Relaxed structures: amorphous Zr70Si20Ta10 oxide

A learned potential made each cell by melting and quenching, and DFT then relaxed it at 0 K.

A cell of the glass, with its volume free (O68Si6Ta4Zr23), relaxed in r2SCAN+rVV10:
101
Lattice="10.8809 0 0 0 10.8809 0 0 0 10.8809" pbc="T T T"
O 9.735 10.335 0.092
O 2.813 4.125 0.196
O 5.492 4.227 0.19
Ta 4.37 5.772 0.201
O 10.203 4.062 0.292
Zr 1.061 5.457 0.429
O 7.228 0.778 0.597
Ta 6.521 2.633 0.637
O 4.99 10.052 0.561
O 1.144 1.214 1.093
Zr 2.955 2.323 1.182
O 5.618 6.69 1.275
O 0.473 7.156 1.305
O 4.917 1.856 1.402
Zr 8.683 10.641 1.783
O 7.626 3.436 1.913
O 8.34 8.469 1.91
O 3.05 5.907 1.974
O 0.693 4.506 2.321
O 9.778 1.486 2.443
Zr 9.602 3.653 2.393
Zr 4.802 10.544 2.432
O 8.969 5.948 2.509
Zr 7.232 6.883 2.504
O 2.997 0.762 2.729
Zr 10.271 7.678 2.784
O 10.287 9.794 2.839
Zr 0.791 0.389 2.916
O 2.897 3.344 3.107
O 6.945 10.689 3.118
O 4.816 8.766 3.338
Ta 2.208 5.191 3.448
O 1.85 9.53 3.446
O 5.148 1.218 3.96
O 6.178 5.621 3.979
O 0.975 6.637 4.006
O 9.751 3.897 4.31
Si 6.636 0.779 4.415
O 7.62 2.03 4.442
O 7.245 7.837 4.397
Zr 3.408 1.998 4.613
O 3.519 5.877 4.707
O 1.249 1.193 4.754
Zr 4.937 7.393 4.76
O 9.836 7.7 4.929
Si 2.377 9.629 4.94
O 4.8 3.655 5.186
Si 6.016 4.717 5.324
O 1.783 4.224 5.412
O 3.037 8.253 5.487
O 3.452 10.739 5.46
Si 8.356 7.84 5.598
O 9.533 0.808 5.741
Zr 8.877 2.879 5.716
O 6.486 0.058 5.857
O 1.012 9.691 5.923
Zr 0.859 7.284 5.978
O 7.259 4.115 6.161
Ta 0.445 0.646 6.549
O 3.233 2.337 6.53
O 5.38 5.79 6.457
O 5.585 8.217 6.458
O 10.869 2.66 6.641
O 10.754 5.406 6.646
O 8.361 9.109 6.574
Zr 3.493 4.747 6.658
O 8.091 6.652 6.676
Si 0.815 4.055 6.768
Zr 8.105 0.104 7.114
O 2.267 6.482 7.25
Zr 4.373 9.673 7.161
O 7.862 2.1 7.494
O 10.737 7.847 7.73
O 10.203 10.69 7.934
O 1.631 0.926 8.034
O 1.925 3.96 7.966
O 4.708 3.81 8.097
O 4.686 0.482 8.198
Zr 6.43 7.191 8.177
O 2.941 8.994 8.22
Zr 9.433 6.059 8.271
Zr 6.755 3.533 8.391
Zr 3.536 2.138 8.484
O 9.652 4.062 8.509
O 7.397 5.373 8.732
O 5.713 9.054 8.77
Zr 1.708 7.648 8.986
O 7.853 10.474 9.058
O 8.312 7.667 9.189
Zr 9.578 9.232 9.267
O 5.004 6.409 9.428
O 0.132 6.215 9.643
O 10.402 1.883 9.741
O 5.754 2.047 9.664
O 0.789 9.314 9.806
Si 9.594 3.244 9.896
Zr 5.959 10.785 9.862
Zr 0.872 0.497 10.019
O 7.978 3.076 10.135
O 2.829 1.347 10.227
O 2.638 6.633 10.443

A cell of the glass, with its volume free (O65Si7Ta2Zr23), relaxed in r2SCAN+rVV10:
97
Lattice="10.5566 0 0 0 10.5566 0 0 0 10.5566" pbc="T T T"
O 4.197 6.06 0.106
O 1.94 0.812 0.936
O 6.329 1.646 0.904
Ta 8.66 1.579 0.993
O 0.945 5.061 0.988
O 8.38 3.482 1.084
O 8.729 6.053 1.144
O 10.391 8.112 1.053
O 5.281 9.357 1.116
Si 3.327 10.488 1.12
O 2.736 8.941 1.325
O 7.73 10.398 1.433
O 5.664 4.057 1.486
Zr 4.387 7.466 1.471
O 6.383 6.952 1.75
Zr 8.223 8.143 1.782
O 9.983 1.02 2.165
Zr 7.319 5.088 2.228
O 2.951 4.05 2.382
Si 1.688 5.032 2.389
O 3.918 0.472 2.558
Zr 1.022 8.433 2.641
O 2.242 6.585 2.654
Zr 6.067 0.125 2.885
O 6.882 8.865 3.219
O 9.591 8.965 3.285
O 0.533 4.708 3.495
O 4.248 7.716 3.535
O 5.739 2.143 3.6
Zr 4.522 3.729 3.586
O 5.693 5.36 3.592
O 1.436 10.185 3.591
O 8.212 6.713 3.709
O 8.043 3.997 3.779
O 7.846 0.753 3.892
Zr 10.043 0.494 4.138
Zr 6.191 7.26 4.339
O 0.767 7.515 4.543
O 2.986 2.361 4.672
O 5.109 10.157 4.693
Zr 3.05 0.267 4.778
O 9.595 2.298 4.833
Zr 7.29 2.402 4.937
Zr 9.735 4.344 4.853
Zr 2.834 6.901 4.874
O 2.976 4.825 5.007
Zr 9.271 7.872 5.096
O 5.35 3.761 5.63
Si 2.442 3.472 5.731
O 4.728 6.589 5.702
O 2.896 8.858 5.707
O 9.671 9.766 5.747
O 7.17 8.452 5.791
O 1.295 0.682 5.98
O 0.844 3.736 6.056
O 6.92 5.74 6.186
O 9.561 6.04 6.15
Si 5.392 5.231 6.407
O 8.182 3.574 6.525
O 6.968 1.151 6.572
Zr 5.814 9.872 6.587
O 4.076 0.656 6.774
O 2.603 6.788 7.137
O 2.826 3.098 7.274
Si 2.961 8.382 7.311
Zr 0.166 10.344 7.387
O 9.756 1.502 7.711
Zr 8.323 5.469 7.685
O 4.449 8.786 7.793
O 4.742 5.135 7.865
Zr 0.657 3.025 8.001
O 1.678 9.092 8.038
Zr 7.855 2.232 8.092
O 9.418 8.654 8.108
O 7.283 6.99 8.418
O 6.936 9.67 8.35
Zr 3.763 1.596 8.465
O 9.39 3.852 8.651
Si 7.919 8.405 8.738
O 1.698 1.407 8.908
O 5.831 1.64 8.937
O 1.332 4.445 9.133
Zr 3.121 5.52 9.059
O 6.972 3.969 9.187
O 9.785 6.321 9.241
Zr 0.38 8.011 9.637
O 2.054 7.115 9.706
O 8.195 1.037 9.776
O 3.961 3.325 9.764
O 0.15 10.188 9.805
O 4.07 0.335 10.215
Si 0.883 0.97 10.314
O 7.827 8.648 10.346
Zr 6.361 10.416 10.259
Ta 5.718 3.215 10.373
O 10.398 2.221 10.515
Zr 9.897 4.745 10.531

A cell of the glass, with its volume free (O66Si6Ta4Zr22), relaxed in r2SCAN+rVV10:
98
Lattice="10.8349 0 0 0 10.8349 0 0 0 10.8349" pbc="T T T"
O 0.884 10.809 0.327
O 1.893 2.337 0.395
O 6.608 3.282 0.791
O 2.771 7.283 0.831
O 3.359 9.878 0.829
Zr 3.4 1.025 0.888
O 9.258 9.668 1.024
O 9.147 4.721 1.219
Si 9.941 6.118 1.19
Zr 4.756 8.326 1.152
Ta 7.819 8.438 1.556
O 3.735 3.5 1.708
Zr 1.765 4.107 1.711
O 6.215 9.825 1.65
O 9.729 1.049 1.776
Zr 8.803 2.82 1.766
O 6.332 7.257 1.772
O 0.859 8.675 1.83
O 0.526 5.987 2.014
O 9.088 7.149 2.122
Zr 0.214 10.543 2.37
O 4.638 1.181 2.506
O 0.132 3.171 2.529
Zr 5.503 3.198 2.54
Ta 1.985 7.284 2.551
O 1.987 0.671 2.762
O 7.167 1.79 2.774
O 3.718 8.096 2.983
O 2.53 5.537 3.196
O 7.885 9.245 3.412
Zr 6.421 0.017 3.46
O 6.124 4.771 3.603
O 2.008 3.172 4.117
Zr 3.182 1.278 4.226
O 9.322 2.715 4.157
Si 0.23 3.131 4.203
O 10.667 9.992 4.256
O 4.611 10.4 4.422
O 4.764 2.602 4.578
O 1.693 8.08 4.553
O 0.112 4.699 4.769
Zr 4.032 8.45 4.955
O 3.924 6.346 5.218
O 5.969 7.885 5.16
Si 0.379 8.827 5.25
Zr 2.256 5.091 5.278
Zr 5.947 5.736 5.266
O 10.021 7.698 5.325
Zr 7.955 8.433 5.306
O 7.111 2.152 5.412
O 0.352 2.109 5.519
O 7.163 10.341 5.544
Si 8.68 2.453 5.638
O 7.923 6.312 5.617
O 2.483 0.499 5.92
Si 5.655 2.649 5.951
Zr 9.843 5.734 6.226
O 8.894 3.826 6.521
O 3.324 3.979 6.532
O 5.896 4.143 6.497
O 3.468 9.041 6.748
O 0.498 9.601 6.677
O 9.078 1.303 6.777
O 1.059 5.91 6.777
Zr 0.556 0.774 6.933
O 5.154 1.482 6.956
O 8.137 8.73 7.373
Zr 3.685 0.16 7.629
Zr 7.138 10.68 7.596
O 4.369 6.152 7.823
Si 3.806 4.641 7.951
O 9.76 6.723 8.064
O 5.433 9.868 8.105
O 2.208 1.565 8.162
Zr 8.924 2.911 8.544
Zr 3.973 8.014 8.495
O 10.604 4.064 8.566
O 10.635 1.423 8.821
O 7.138 1.616 8.759
O 2.393 4.578 8.771
O 4.751 3.773 8.935
Zr 0.73 5.926 9.047
Ta 9.085 8.296 9.097
O 2.879 9.875 9.14
O 7.489 4.077 9.176
O 2.089 7.427 9.153
O 8.426 10.252 9.229
Zr 1.304 2.905 9.429
O 10.698 9.206 9.491
Ta 6.115 2.863 9.821
O 5.019 7.957 10.107
O 4.767 1.483 10.334
O 7.862 7.923 10.442
Zr 9.782 0.307 10.512
O 9.058 2.285 10.597
O 10.302 6.8 10.553
Zr 1.713 8.983 10.582
O 1.028 4.645 10.746

A cell of the glass, with its volume free (O68Si6Ta4Zr23), relaxed in r2SCAN+rVV10:
101
Lattice="10.9797 0 0 0 10.9797 0 0 0 10.9797" pbc="T T T"
O 2.241 7.188 0.071
O 3.992 5.224 0.169
O 8.584 7.561 0.316
Ta 5.229 1.266 0.379
O 3.557 2.507 0.36
O 7.166 0.727 0.508
Zr 1.966 0.753 0.724
Ta 9.022 5.696 0.683
O 0.823 10.005 0.746
O 0.809 2.519 0.85
Zr 0.576 8.01 0.858
O 6.257 2.876 1.126
O 4.765 7.49 1.167
Zr 6.733 7.838 1.326
O 9.529 4.124 1.684
O 7.215 5.796 1.684
Zr 8.357 2.062 1.794
O 1.923 4.753 1.758
Zr 3.174 6.245 1.831
O 4.836 0.518 2.018
O 10.122 6.986 2.195
Zr 0.437 3.821 2.482
Zr 6.045 4.222 2.637
O 1.839 7.669 2.554
O 6.959 9.174 2.714
O 2.212 0.991 2.789
O 10.452 1.83 2.887
O 8.24 0.49 2.996
O 4.404 5.34 3.13
O 7.777 3.35 3.341
Si 7.318 10.386 3.696
O 4.736 2.809 3.828
Si 10.22 6.677 3.803
Zr 4.139 0.765 3.934
O 3.506 9.853 3.944
O 0.343 5.485 3.961
Ta 0.78 1.227 4.101
O 0.639 10.227 4.145
O 1.245 3.118 4.249
O 8.805 6.149 4.339
Zr 2.008 8.713 4.312
O 6.019 10.972 4.503
O 6.306 4.965 4.649
O 10.714 7.969 4.651
O 8.087 9.72 5.011
Zr 4.395 4.475 5.143
Zr 8.146 4.457 5.154
O 2.826 5.927 5.267
O 2.453 1.134 5.458
Zr 10.054 9.738 5.511
O 10.421 0.871 5.558
O 10.107 4.045 5.787
Zr 1.16 4.705 5.813
O 5.096 8.129 5.801
O 8.053 2.438 5.991
O 2.169 8.396 6.213
O 2.944 3.559 6.305
Zr 6.19 9.66 6.344
O 5.591 2.904 6.618
Si 2.463 2.087 6.817
Zr 3.657 7.257 6.829
Zr 9.911 2.336 6.911
O 4.877 5.487 6.866
O 4.611 10.77 6.892
Si 6.86 2.01 7.05
O 0.937 2.572 7.169
O 7.856 4.919 7.321
O 7.193 0.448 7.37
O 0.868 5.818 7.383
O 10.434 9.592 7.354
O 7.354 8.64 7.559
O 3.146 1.463 8.107
Zr 5.879 4.48 8.253
O 7.258 2.646 8.547
O 10.047 3.953 8.547
O 9.858 1.225 8.594
Si 8.911 5.13 8.56
O 9.355 6.669 8.59
O 4.429 8.781 8.576
O 2.091 10.026 8.576
Ta 3.869 10.687 8.646
O 3.08 6.579 8.725
Zr 0.186 10.134 9.134
O 4.441 3.611 9.244
Zr 1.15 6.24 9.286
O 5.967 6.201 9.298
Zr 8.109 8.214 9.263
O 5.634 0.573 9.552
Zr 7.925 0.835 9.559
O 8.924 10.017 9.691
O 0.252 8.186 9.773
O 1.005 0.964 9.897
O 1.821 4.151 9.851
Zr 0.004 2.663 9.984
O 8.258 4.909 10.094
Zr 4.532 7.311 10.054
Si 3.367 3.892 10.419
O 6.389 8.524 10.443
O 3.6 0.022 10.716
O 9.199 2.077 10.873
O 10.782 5.859 10.922

A cell of the glass, with its volume free (O67Si8Ta2Zr23), relaxed in r2SCAN+rVV10:
100
Lattice="10.9229 0 0 0 10.9229 0 0 0 10.9229" pbc="T T T"
O 7.317 1.956 0.12
O 5.903 4.42 0.085
Si 10.036 7.114 0.211
Zr 5.096 2.452 0.324
O 4.529 7.535 0.338
Zr 5.71 9.478 0.289
O 0.301 8.23 0.362
Zr 2.344 7.782 0.51
Zr 2.022 4.296 0.685
O 4.918 0.393 0.932
O 6.842 7.806 1.103
O 3.413 3.008 1.622
O 9.335 3.934 1.57
O 0.099 10.586 1.63
O 9.287 6.846 1.695
O 1.026 5.896 1.945
Zr 8.017 2.568 2.015
O 8.702 9.387 2.097
O 5.976 2.689 2.236
O 3.755 5.534 2.204
Si 8.06 7.924 2.167
O 5.188 9.255 2.327
O 2.399 0.579 2.438
Zr 5.111 7.244 2.43
O 2.844 7.968 2.388
O 1.009 3.423 2.5
Si 9.768 10.511 2.61
O 8.969 1.006 2.709
Zr 10.344 4.892 2.94
O 6.2 5.495 2.888
Zr 4.473 0.112 3.016
Ta 2.216 2.125 3.306
Zr 4.778 4.017 3.266
Zr 2.306 6.4 3.604
O 7.275 7.63 3.571
O 4.01 2.117 3.93
O 7.966 3.695 3.893
O 6.094 0.262 4.149
O 10.246 10.008 4.088
O 9.324 6.187 4.37
O 3.389 10.11 4.404
O 3.018 4.601 4.539
O 4.175 7.041 4.511
O 0.734 5.461 4.564
Zr 7.254 5.805 4.623
O 10.285 3.478 4.831
O 1.556 1.957 5.138
O 5.598 4.459 5.136
Si 8.754 3.349 5.291
O 1.557 7.665 5.26
O 8.02 10.176 5.51
Si 9.619 10.054 5.575
Si 6.443 10.54 5.562
Zr 3.217 8.811 5.779
Zr 1.305 3.918 5.885
Zr 10.616 6.743 5.879
O 5.472 9.293 6.034
O 8.327 2.049 6.126
O 8.243 4.62 6.191
Zr 4.312 5.602 6.197
O 9.894 8.617 6.344
O 10.417 0.203 6.449
O 6.451 6.539 6.421
O 6.179 0.705 6.759
O 3.019 4.178 7.016
Zr 1.146 0.979 7.19
O 0.486 5.399 7.176
O 3.963 7.379 7.228
Si 7.283 1.731 7.337
O 2.508 9.971 7.282
O 3.165 1.475 7.473
O 0.479 2.854 7.51
O 9.172 6.593 7.654
O 6.44 3.058 7.767
Zr 5.807 8.166 7.793
Zr 7.307 5.104 7.998
O 7.575 9.165 7.959
O 5.075 4.983 8.123
Zr 4.295 2.962 8.173
Ta 9.151 8.349 8.399
O 8.042 1.108 8.587
O 8.749 4.139 8.943
Zr 10.686 4.391 8.934
O 10.606 9.411 8.876
Zr 3.37 10.786 8.974
O 6.431 6.722 9.132
O 1.428 0.647 9.235
O 4.921 9.391 9.219
O 4.741 1.387 9.477
O 3.714 3.689 10.022
Zr 4.775 5.681 10.11
Si 8.1 0.786 10.17
O 8.892 7.782 10.194
O 0.868 3.462 10.323
O 10.637 5.854 10.361
O 9.656 0.692 10.528
O 2.655 5.982 10.512
O 2.482 9.602 10.534
O 7.337 10.329 10.539
Zr 0.342 10.392 10.56

A cell of the glass, with its volume free (O68Si6Ta4Zr23), relaxed in r2SCAN+rVV10:
101
Lattice="10.8305 0 0 0 10.8305 0 0 0 10.8305" pbc="T T T"
O 3.588 1.787 0.238
O 9.349 3.395 0.181
O 9.776 7.13 0.154
O 5.606 6.832 0.475
Zr 7.731 6.997 0.458
O 1.175 10.648 0.524
Zr 10.604 5.183 0.567
O 8.016 9.017 0.594
Zr 10.46 9 0.824
Zr 3.061 10.021 0.846
O 9.572 0.278 0.936
O 1.737 8.367 1.055
Zr 7.466 3.481 1.175
O 1.06 4.247 1.738
O 8.644 5.293 1.695
Si 4.126 1.854 1.761
O 5.745 2.077 1.94
O 3.132 6.168 2.072
O 4.187 8.637 2.1
Si 1.92 7.213 2.191
O 3.827 0.365 2.339
Zr 5.064 6.416 2.282
O 0.389 6.6 2.259
O 6.269 4.743 2.441
O 8.217 2.192 2.568
O 7.116 7.258 2.571
O 0.519 2.007 2.748
O 9.757 9.199 2.707
O 3.367 2.919 2.756
Zr 9.98 0.618 3.069
Ta 1.614 3.436 3.257
O 6.044 9.972 3.459
Zr 6.701 1.196 3.626
Si 4.638 9.154 3.572
Zr 7.985 5.454 3.655
O 1.876 7.901 3.704
Zr 7.994 8.802 3.674
O 0.868 10.416 3.7
O 8.261 0.006 4.019
O 9.961 4.732 3.986
O 5.018 7.617 4.193
O 1.868 5.145 4.265
O 9.062 7.059 4.304
Zr 0.271 6.549 4.388
O 3.604 9.645 4.677
O 7.742 3.673 4.872
O 9.94 1.649 5.087
Ta 1.673 9.518 5.06
O 6.209 5.709 5.196
O 5.775 1.706 5.299
O 1.167 3.054 5.265
Zr 9.69 3.52 5.593
O 7.494 8.603 5.583
O 2.316 0.563 5.747
Si 5.055 6.795 5.656
O 4.177 3.491 5.844
O 0.566 7.999 5.791
O 3.618 6.194 6.009
Zr 6.179 3.772 6.227
Zr 2.467 4.485 6.248
O 0.056 10.301 6.231
O 0.274 5.336 6.298
Zr 4.009 1.357 6.488
Zr 0.653 1.411 6.67
O 5.46 7.8 6.91
O 8.614 4.918 7.194
O 4.806 10.556 7.233
O 2.274 9.176 7.265
Ta 7.439 8.389 7.439
O 2.41 2.493 7.471
O 10.186 2.855 7.513
O 9.28 7.735 7.614
O 5.728 4.966 7.713
Ta 10.099 6.01 7.734
O 7.131 2.502 7.755
Zr 0.291 9.209 7.872
O 7.921 10.026 8.001
Zr 4.017 8.99 8.123
O 2.296 4.905 8.294
O 4.692 2.169 8.438
O 0.884 7.14 8.437
O 0.795 0.39 8.505
Si 6.187 1.876 9.001
Zr 8.708 3.425 9.003
O 3.579 7.038 9.064
O 6.841 7.617 9.117
Si 2.128 6.286 9.177
O 10.173 5.01 9.284
O 9.069 1.394 9.41
Zr 3.008 3.088 9.481
Zr 5.442 5.802 9.45
O 6.342 0.415 9.654
O 10.078 9.551 9.67
O 3.788 9.745 9.912
Zr 8.151 10.498 10.047
O 1.152 2.83 10.159
O 6.813 2.825 10.181
O 4.238 4.461 10.235
O 7.407 5.232 10.154
Zr 0.105 1.188 10.296
O 1.545 5.909 10.607
